Relaxed surfaces of ReW (P21/m)

Miller indices refer to the conventional cell with roughly a = 2.7 Å, b = 4.5 Å, c = 25.1 Å, beta = 90.2°. A slab's termination, or an adsorbate's site, needn't be the most stable one. Unless it was free, the lattice is the bulk crystal's, which may come from another functional.

A (001) slab (10 Re and 10 W atoms), relaxed in r2SCAN with the first 10 atoms held:
20
Lattice="2.7487 0 0 0 4.4502 0 0 0 38.3738" pbc="T T F"
Re 0.527 3.338 6.235
Re 2.308 1.113 7.159
W 1.315 3.338 8.561
W 0.407 1.113 9.814
W 2.243 3.338 11.127
W 1.324 1.113 12.416
W 0.408 3.338 13.714
W 2.248 1.113 15.013
W 1.331 3.338 16.311
W 0.412 1.113 17.6
W 2.249 3.338 18.917
W 1.321 1.113 20.153
Re 0.487 3.338 21.559
Re 2.088 1.113 22.601
Re 1.963 3.338 24.07
Re 0.595 1.113 24.933
Re 0.591 3.338 26.505
Re 1.96 1.113 27.314
Re 1.962 3.338 28.899
Re 0.591 1.113 29.587

A (001) slab (10 Re and 10 W atoms), relaxed in r2SCAN with the first 10 atoms held:
20
Lattice="2.7487 0 0 0 4.4502 0 0 0 38.3738" pbc="T T F"
Re 0.583 1.113 6.285
Re 1.957 3.338 6.975
Re 1.958 1.113 8.557
Re 0.586 3.338 9.371
Re 0.594 1.113 10.933
Re 1.953 3.338 11.819
Re 2.081 1.113 13.267
Re 0.491 3.338 14.317
W 1.324 1.113 15.718
W 2.248 3.338 16.96
W 0.414 1.113 18.275
W 1.33 3.338 19.563
W 2.248 1.113 20.869
W 0.407 3.338 22.16
W 1.34 1.113 23.463
W 2.247 3.338 24.734
W 0.385 1.113 26.089
W 1.299 3.338 27.319
Re 2.286 1.113 28.732
Re 0.514 3.338 29.646

A (001) slab with H2O added as an adsorbate (2 H, 1 O, 40 Re and 40 W atoms), relaxed in r2SCAN with the first 40 atoms held:
83
Lattice="5.4974 4.4502 0 -5.4974 4.4502 0 0 0 38.3738" pbc="T T F"
Re -2.221 3.338 6.235
Re 0.527 3.338 6.235
Re 3.276 3.338 6.235
Re 0.527 7.788 6.235
Re -0.441 1.113 7.159
Re -3.189 5.563 7.159
Re -0.441 5.563 7.159
Re 2.308 5.563 7.159
W -1.433 3.338 8.561
W 1.315 3.338 8.561
W 4.064 3.338 8.561
W 1.315 7.788 8.561
W 0.407 1.113 9.814
W -2.342 5.563 9.814
W 0.407 5.563 9.814
W 3.156 5.563 9.814
W -3.254 3.338 11.127
W -0.505 3.338 11.127
W 2.243 3.338 11.127
W -0.505 7.788 11.127
W 1.324 1.113 12.416
W -1.424 5.563 12.416
W 1.324 5.563 12.416
W 4.073 5.563 12.416
W -2.341 3.338 13.714
W 0.408 3.338 13.714
W 3.156 3.338 13.714
W 0.408 7.788 13.714
W -0.501 1.113 15.013
W -3.25 5.563 15.013
W -0.501 5.563 15.013
W 2.248 5.563 15.013
W -1.418 3.338 16.311
W 1.331 3.338 16.311
W 4.08 3.338 16.311
W 1.331 7.788 16.311
W 0.412 1.113 17.6
W -2.337 5.563 17.6
W 0.412 5.563 17.6
W 3.161 5.563 17.6
W -3.248 3.338 18.916
W -0.499 3.338 18.915
W 2.249 3.338 18.915
W -0.499 7.788 18.916
W 1.322 1.113 20.153
W -1.427 5.563 20.154
W 1.321 5.562 20.153
W 4.071 5.563 20.154
Re -2.264 3.335 21.553
Re 0.486 3.335 21.555
Re 3.236 3.339 21.555
Re 0.486 7.791 21.555
Re -0.657 1.115 22.604
Re -3.405 5.562 22.602
Re -0.657 5.56 22.601
Re 2.09 5.565 22.601
Re -3.536 3.339 24.073
Re -0.786 3.341 24.074
Re 1.96 3.335 24.065
Re -0.786 7.783 24.066
Re 0.599 1.112 24.938
Re -2.152 5.565 24.941
Re 0.594 5.566 24.94
Re 3.345 5.558 24.928
Re -2.16 3.327 26.508
Re 0.588 3.334 26.507
Re 3.339 3.347 26.505
Re 0.591 7.785 26.509
Re -0.793 1.116 27.309
Re -3.528 5.565 27.33
Re -0.807 5.561 27.333
Re 1.953 5.564 27.309
Re -3.546 3.343 28.891
Re -0.777 3.344 28.892
Re 1.965 3.309 28.896
Re -0.793 7.76 28.899
Re 0.556 1.105 29.573
Re 0.63 5.559 29.573
Re 3.343 5.552 29.592
Re -2.156 5.601 29.674
H -2.926 4.286 31.835
O -2.164 4.888 31.827
H -1.39 4.303 31.851

A (001) slab with H2O added as an adsorbate (2 H, 1 O, 40 Re and 40 W atoms), relaxed in r2SCAN with the first 40 atoms held:
83
Lattice="5.4974 4.4502 0 -5.4974 4.4502 0 0 0 38.3738" pbc="T T F"
Re 0.583 1.113 6.285
Re -2.166 5.563 6.285
Re 0.583 5.563 6.285
Re 3.331 5.563 6.285
Re -3.54 3.338 6.975
Re -0.792 3.338 6.975
Re 1.957 3.338 6.975
Re -0.792 7.788 6.975
Re -0.791 1.113 8.557
Re -3.54 5.563 8.557
Re -0.791 5.563 8.557
Re 1.958 5.563 8.557
Re -2.163 3.338 9.371
Re 0.586 3.338 9.371
Re 3.334 3.338 9.371
Re 0.586 7.788 9.371
Re 0.594 1.113 10.933
Re -2.155 5.563 10.933
Re 0.594 5.563 10.933
Re 3.343 5.563 10.933
Re -3.545 3.338 11.819
Re -0.796 3.338 11.819
Re 1.953 3.338 11.819
Re -0.796 7.788 11.819
Re -0.667 1.113 13.267
Re -3.416 5.563 13.267
Re -0.667 5.563 13.267
Re 2.081 5.563 13.267
Re -2.258 3.338 14.317
Re 0.491 3.338 14.317
Re 3.24 3.338 14.317
Re 0.491 7.788 14.317
W 1.324 1.113 15.718
W -1.425 5.563 15.718
W 1.324 5.563 15.718
W 4.072 5.563 15.718
W -3.249 3.338 16.96
W -0.5 3.338 16.96
W 2.248 3.338 16.96
W -0.5 7.788 16.96
W 0.413 1.112 18.275
W -2.336 5.563 18.274
W 0.413 5.563 18.276
W 3.162 5.563 18.274
W -1.42 3.338 19.561
W 1.329 3.337 19.56
W 4.077 3.338 19.563
W 1.329 7.788 19.561
W -0.5 1.113 20.866
W -3.249 5.562 20.867
W -0.5 5.562 20.866
W 2.248 5.564 20.868
W -2.341 3.338 22.157
W 0.408 3.338 22.158
W 3.157 3.338 22.155
W 0.408 7.788 22.157
W 1.342 1.115 23.458
W -1.407 5.564 23.458
W 1.342 5.56 23.459
W 4.09 5.563 23.458
W -3.248 3.339 24.729
W -0.5 3.338 24.734
W 2.243 3.339 24.739
W -0.499 7.787 24.723
W 0.393 1.119 26.084
W -2.36 5.563 26.081
W 0.392 5.562 26.084
W 3.137 5.561 26.087
W -1.438 3.343 27.319
W 1.303 3.34 27.334
W 4.054 3.336 27.304
W 1.299 7.789 27.302
Re -0.44 1.1 28.703
Re -0.429 5.535 28.718
Re -3.198 5.59 28.718
Re 2.29 5.58 28.729
Re -2.265 3.341 29.646
Re 3.306 3.337 29.612
Re 0.541 7.804 29.643
Re 0.412 3.333 29.717
H 1.477 1.887 31.629
O 0.796 2.556 31.824
H -0.007 2.05 32.014

A (001) slab with NH3 added as an adsorbate (3 H, 1 N, 40 Re and 40 W atoms), relaxed in r2SCAN with the first 40 atoms held:
84
Lattice="5.4974 4.4502 0 -5.4974 4.4502 0 0 0 38.3738" pbc="T T F"
Re -2.221 3.338 6.235
Re 0.527 3.338 6.235
Re 3.276 3.338 6.235
Re 0.527 7.788 6.235
Re -0.441 1.113 7.159
Re -3.189 5.563 7.159
Re -0.441 5.563 7.159
Re 2.308 5.563 7.159
W -1.433 3.338 8.561
W 1.315 3.338 8.561
W 4.064 3.338 8.561
W 1.315 7.788 8.561
W 0.407 1.113 9.814
W -2.342 5.563 9.814
W 0.407 5.563 9.814
W 3.156 5.563 9.814
W -3.254 3.338 11.127
W -0.505 3.338 11.127
W 2.243 3.338 11.127
W -0.505 7.788 11.127
W 1.324 1.113 12.416
W -1.424 5.563 12.416
W 1.324 5.563 12.416
W 4.073 5.563 12.416
W -2.341 3.338 13.714
W 0.408 3.338 13.714
W 3.156 3.338 13.714
W 0.408 7.788 13.714
W -0.501 1.113 15.013
W -3.25 5.563 15.013
W -0.501 5.563 15.013
W 2.248 5.563 15.013
W -1.418 3.338 16.311
W 1.331 3.338 16.311
W 4.08 3.338 16.311
W 1.331 7.788 16.311
W 0.412 1.113 17.6
W -2.337 5.563 17.6
W 0.412 5.563 17.6
W 3.161 5.563 17.6
W -3.248 3.338 18.916
W -0.499 3.338 18.915
W 2.249 3.337 18.915
W -0.499 7.788 18.916
W 1.321 1.113 20.153
W -1.426 5.563 20.154
W 1.322 5.563 20.153
W 4.07 5.563 20.154
Re -2.263 3.341 21.552
Re 0.487 3.342 21.555
Re 3.237 3.336 21.555
Re 0.486 7.784 21.556
Re -0.656 1.116 22.601
Re -3.408 5.561 22.6
Re -0.657 5.561 22.603
Re 2.092 5.565 22.601
Re -3.535 3.336 24.072
Re -0.786 3.333 24.074
Re 1.961 3.343 24.065
Re -0.785 7.795 24.067
Re 0.595 1.109 24.941
Re -2.152 5.569 24.926
Re 0.6 5.564 24.939
Re 3.346 5.557 24.938
Re 0.59 3.341 26.504
Re 3.34 3.325 26.509
Re -2.159 3.353 26.506
Re 0.591 7.791 26.506
Re -0.804 1.119 27.321
Re -3.541 5.559 27.308
Re -0.797 5.555 27.308
Re 1.969 5.563 27.319
Re -3.537 3.319 28.897
Re -0.785 3.32 28.896
Re 1.959 3.374 28.899
Re -0.79 7.823 28.9
Re 0.639 1.115 29.567
Re -2.152 5.573 29.598
Re 0.551 5.569 29.566
Re 3.343 5.53 29.688
N 3.356 5.892 31.891
H -1.395 2.092 32.112
H 2.475 6.3 32.186
H 3.509 5.024 32.394

A (001) slab with NH3 added as an adsorbate (3 H, 1 N, 40 Re and 40 W atoms), relaxed in r2SCAN with the first 40 atoms held:
84
Lattice="5.4974 4.4502 0 -5.4974 4.4502 0 0 0 38.3738" pbc="T T F"
Re 0.583 1.113 6.285
Re -2.166 5.563 6.285
Re 0.583 5.563 6.285
Re 3.331 5.563 6.285
Re -3.54 3.338 6.975
Re -0.792 3.338 6.975
Re 1.957 3.338 6.975
Re -0.792 7.788 6.975
Re -0.791 1.113 8.557
Re -3.54 5.563 8.557
Re -0.791 5.563 8.557
Re 1.958 5.563 8.557
Re -2.163 3.338 9.371
Re 0.586 3.338 9.371
Re 3.334 3.338 9.371
Re 0.586 7.788 9.371
Re 0.594 1.113 10.933
Re -2.155 5.563 10.933
Re 0.594 5.563 10.933
Re 3.343 5.563 10.933
Re -3.545 3.338 11.819
Re -0.796 3.338 11.819
Re 1.953 3.338 11.819
Re -0.796 7.788 11.819
Re -0.667 1.113 13.267
Re -3.416 5.563 13.267
Re -0.667 5.563 13.267
Re 2.081 5.563 13.267
Re -2.258 3.338 14.317
Re 0.491 3.338 14.317
Re 3.24 3.338 14.317
Re 0.491 7.788 14.317
W 1.324 1.113 15.718
W -1.425 5.563 15.718
W 1.324 5.563 15.718
W 4.072 5.563 15.718
W -3.249 3.338 16.96
W -0.5 3.338 16.96
W 2.248 3.338 16.96
W -0.5 7.788 16.96
W 0.411 1.112 18.275
W -2.337 5.563 18.274
W 0.411 5.563 18.275
W 3.16 5.563 18.274
W -1.422 3.338 19.561
W 1.327 3.338 19.56
W 4.075 3.338 19.563
W 1.328 7.788 19.561
W -0.502 1.114 20.866
W -3.252 5.562 20.867
W -0.502 5.562 20.866
W 2.246 5.564 20.867
W -2.344 3.338 22.158
W 0.404 3.338 22.157
W 3.154 3.338 22.153
W 0.405 7.788 22.156
W 1.338 1.116 23.459
W -1.412 5.564 23.457
W 1.338 5.56 23.459
W 4.085 5.563 23.457
W -3.253 3.338 24.728
W -0.505 3.338 24.736
W 2.235 3.338 24.741
W -0.503 7.789 24.719
W 0.387 1.119 26.084
W -2.364 5.564 26.083
W 0.387 5.558 26.084
W 3.134 5.563 26.083
W -1.449 3.338 27.316
W 1.305 3.338 27.337
W 4.056 3.339 27.296
W 1.287 7.789 27.301
Re -0.421 1.126 28.724
Re -3.21 5.559 28.717
Re -0.422 5.551 28.724
Re 2.288 5.567 28.716
Re 3.309 3.338 29.589
Re -2.264 3.338 29.653
Re 0.339 3.341 29.744
Re 0.545 7.788 29.651
N 0.873 3.386 31.907
H 1.408 2.554 32.137
H 1.45 4.201 32.091
H 0.046 3.424 32.493

A (010) slab (20 Re and 20 W atoms), relaxed in r2SCAN:
40
Lattice="2.7487 0 0 0.0934 25.0812 0 0 0 21.4153" pbc="T T F"
W 1.406 18.275 7.313
Re 0.637 20.772 7.31
W 1.42 10.521 7.447
W 0.517 13.126 7.408
W 2.333 15.713 7.352
Re 2.163 23.166 7.393
Re 0.709 0.488 7.464
Re 2.098 2.917 7.543
W 2.35 7.919 7.521
Re 0.67 5.349 7.666
Re 2.207 19.736 9.402
Re 0.784 22.237 9.437
W 1.418 14.456 9.539
W 0.494 17.058 9.476
Re 2.163 24.666 9.519
Re 0.724 1.977 9.604
W 0.511 9.303 9.643
W 2.343 11.869 9.591
Re 2.168 4.298 9.722
W 1.435 6.765 9.735
W 1.408 18.316 11.68
Re 0.674 20.783 11.693
W 0.5 13.212 11.824
W 2.331 15.778 11.772
Re 2.118 23.104 11.812
Re 0.679 0.415 11.896
W 2.348 8.023 11.939
W 1.424 10.625 11.876
Re 2.058 2.844 11.978
Re 0.635 5.346 12.013
Re 2.172 19.732 13.749
W 0.492 17.162 13.895
Re 0.744 22.164 13.872
Re 0.679 1.915 14.022
W 2.325 11.955 14.007
W 1.422 14.56 13.969
Re 2.133 24.593 13.951
Re 2.205 4.309 14.106
W 1.436 6.806 14.102
W 0.509 9.368 14.063

A (010) slab with H2O added as an adsorbate (2 H, 1 O, 60 Re and 60 W atoms), relaxed in r2SCAN with the first 60 atoms held:
123
Lattice="8.2461 0 0 0.0934 25.0812 0 0 0 21.4153" pbc="T T F"
W 2.333 15.713 6.102
W 5.082 15.713 6.102
W 7.83 15.713 6.102
W 1.406 18.275 6.063
W 4.155 18.275 6.063
W 6.903 18.275 6.063
Re 0.637 20.772 6.06
Re 3.386 20.772 6.06
Re 6.135 20.772 6.06
Re 2.163 23.166 6.143
Re 4.912 23.166 6.143
Re 7.661 23.166 6.143
Re 0.709 0.488 6.214
Re 3.458 0.488 6.214
Re 6.206 0.488 6.214
W 1.42 10.521 6.197
W 4.169 10.521 6.197
W 6.917 10.521 6.197
W 0.517 13.126 6.158
W 3.266 13.126 6.158
W 6.015 13.126 6.158
Re 2.098 2.917 6.293
Re 4.847 2.917 6.293
Re 7.596 2.917 6.293
W 2.35 7.919 6.271
W 5.099 7.919 6.271
W 7.848 7.919 6.271
Re 0.67 5.349 6.416
Re 3.418 5.349 6.416
Re 6.167 5.349 6.416
W 0.494 17.058 8.226
W 3.243 17.058 8.226
W 5.991 17.058 8.226
Re 2.207 19.736 8.152
Re 4.956 19.736 8.152
Re 7.705 19.736 8.152
Re 0.784 22.237 8.187
Re 3.533 22.237 8.187
Re 6.282 22.237 8.187
W 2.343 11.869 8.341
W 5.091 11.869 8.341
W 7.84 11.869 8.341
W 1.418 14.456 8.289
W 4.167 14.456 8.289
W 6.916 14.456 8.289
Re 2.163 24.666 8.269
Re 4.911 24.666 8.269
Re 7.66 24.666 8.269
Re 0.724 1.977 8.354
Re 3.473 1.977 8.354
Re 6.221 1.977 8.354
W 0.511 9.303 8.393
W 3.26 9.303 8.393
W 6.008 9.303 8.393
Re 2.168 4.298 8.472
Re 4.916 4.298 8.472
Re 7.665 4.298 8.472
W 1.435 6.765 8.485
W 4.183 6.765 8.485
W 6.932 6.765 8.485
W 1.411 18.317 10.429
W 4.16 18.318 10.43
W 6.909 18.316 10.427
Re 0.672 20.784 10.44
Re 3.42 20.784 10.439
Re 6.169 20.782 10.446
W 2.334 15.778 10.52
W 5.082 15.778 10.52
W 7.831 15.778 10.52
Re 3.42 0.412 10.649
Re 6.176 0.418 10.637
W 1.426 10.625 10.625
W 4.175 10.625 10.625
W 6.924 10.625 10.625
W 0.501 13.21 10.573
W 3.25 13.211 10.573
W 5.999 13.211 10.573
Re 2.12 23.115 10.575
Re 4.868 23.107 10.56
Re 7.617 23.105 10.56
Re 0.688 0.411 10.652
Re 2.055 2.848 10.726
Re 4.804 2.847 10.727
Re 7.553 2.847 10.728
W 2.35 8.024 10.686
W 5.098 8.024 10.686
W 7.847 8.023 10.686
Re 0.632 5.349 10.765
Re 3.382 5.349 10.762
Re 6.132 5.347 10.766
Re 2.18 19.729 12.498
Re 4.931 19.727 12.501
Re 7.673 19.724 12.502
W 0.495 17.159 12.646
W 3.245 17.158 12.646
W 5.992 17.159 12.645
Re 0.737 22.139 12.618
Re 3.498 22.144 12.616
Re 6.243 22.169 12.626
W 1.425 14.558 12.718
W 4.173 14.559 12.717
W 6.923 14.558 12.717
Re 4.889 24.592 12.692
Re 7.617 24.593 12.69
Re 0.665 1.927 12.765
Re 3.432 1.924 12.762
Re 6.172 1.911 12.773
W 4.184 6.803 12.85
W 0.51 9.366 12.811
W 3.259 9.366 12.811
W 6.006 9.367 12.81
W 2.326 11.955 12.757
W 5.076 11.955 12.757
W 7.824 11.956 12.758
Re 2.131 24.592 12.758
Re 2.207 4.307 12.855
Re 4.961 4.31 12.858
Re 7.703 4.314 12.861
W 1.436 6.805 12.851
W 6.935 6.807 12.851
O 2.101 24.486 15.086
H 2.848 23.918 15.319
H 1.308 23.978 15.308

A (010) slab with NH3 added as an adsorbate (3 H, 1 N, 60 Re and 60 W atoms), relaxed in r2SCAN with the first 60 atoms held:
124
Lattice="8.2461 0 0 0.0934 25.0812 0 0 0 21.4153" pbc="T T F"
W 2.333 15.713 6.102
W 5.082 15.713 6.102
W 7.83 15.713 6.102
W 1.406 18.275 6.063
W 4.155 18.275 6.063
W 6.903 18.275 6.063
Re 0.637 20.772 6.06
Re 3.386 20.772 6.06
Re 6.135 20.772 6.06
Re 2.163 23.166 6.143
Re 4.912 23.166 6.143
Re 7.661 23.166 6.143
Re 0.709 0.488 6.214
Re 3.458 0.488 6.214
Re 6.206 0.488 6.214
W 1.42 10.521 6.197
W 4.169 10.521 6.197
W 6.917 10.521 6.197
W 0.517 13.126 6.158
W 3.266 13.126 6.158
W 6.015 13.126 6.158
Re 2.098 2.917 6.293
Re 4.847 2.917 6.293
Re 7.596 2.917 6.293
W 2.35 7.919 6.271
W 5.099 7.919 6.271
W 7.848 7.919 6.271
Re 0.67 5.349 6.416
Re 3.418 5.349 6.416
Re 6.167 5.349 6.416
W 0.494 17.058 8.226
W 3.243 17.058 8.226
W 5.991 17.058 8.226
Re 2.207 19.736 8.152
Re 4.956 19.736 8.152
Re 7.705 19.736 8.152
Re 0.784 22.237 8.187
Re 3.533 22.237 8.187
Re 6.282 22.237 8.187
W 2.343 11.869 8.341
W 5.091 11.869 8.341
W 7.84 11.869 8.341
W 1.418 14.456 8.289
W 4.167 14.456 8.289
W 6.916 14.456 8.289
Re 2.163 24.666 8.269
Re 4.911 24.666 8.269
Re 7.66 24.666 8.269
Re 0.724 1.977 8.354
Re 3.473 1.977 8.354
Re 6.221 1.977 8.354
W 0.511 9.303 8.393
W 3.26 9.303 8.393
W 6.008 9.303 8.393
Re 2.168 4.298 8.472
Re 4.916 4.298 8.472
Re 7.665 4.298 8.472
W 1.435 6.765 8.485
W 4.183 6.765 8.485
W 6.932 6.765 8.485
W 1.411 18.317 10.429
W 4.159 18.319 10.43
W 6.909 18.316 10.427
Re 0.671 20.785 10.439
Re 3.419 20.784 10.437
Re 6.168 20.782 10.447
W 2.334 15.778 10.52
W 5.082 15.778 10.519
W 7.831 15.778 10.52
Re 6.177 0.42 10.635
W 1.426 10.624 10.625
W 4.175 10.625 10.625
W 6.923 10.624 10.625
W 0.501 13.21 10.573
W 3.25 13.21 10.573
W 5.999 13.21 10.572
Re 2.12 23.118 10.577
Re 4.868 23.106 10.559
Re 7.617 23.105 10.559
Re 0.692 0.41 10.656
Re 3.42 0.411 10.651
Re 2.056 2.85 10.726
Re 4.805 2.85 10.725
Re 7.553 2.849 10.726
W 2.349 8.024 10.687
W 5.098 8.024 10.686
W 7.847 8.023 10.686
Re 0.631 5.349 10.766
Re 6.132 5.348 10.767
Re 3.381 5.352 10.76
Re 2.178 19.726 12.498
Re 4.93 19.726 12.502
Re 7.671 19.721 12.503
W 0.494 17.158 12.646
W 3.244 17.157 12.647
W 5.99 17.158 12.645
Re 0.736 22.136 12.614
Re 3.498 22.143 12.611
Re 6.244 22.171 12.623
W 1.424 14.557 12.718
W 4.172 14.558 12.717
W 6.923 14.557 12.718
Re 4.891 24.595 12.69
Re 7.618 24.598 12.688
Re 0.662 1.931 12.764
Re 3.434 1.927 12.762
Re 6.172 1.913 12.774
W 4.183 6.801 12.849
W 0.51 9.366 12.811
W 3.258 9.365 12.811
W 6.006 9.367 12.81
W 2.326 11.954 12.758
W 5.076 11.955 12.758
W 7.824 11.955 12.758
Re 2.133 24.592 12.792
Re 2.206 4.305 12.855
Re 4.961 4.309 12.858
Re 7.705 4.313 12.864
W 1.435 6.805 12.852
W 6.934 6.806 12.851
N 2.096 24.469 15.06
H 1.274 23.969 15.387
H 2.916 23.981 15.406
H 1.991 0.317 15.47
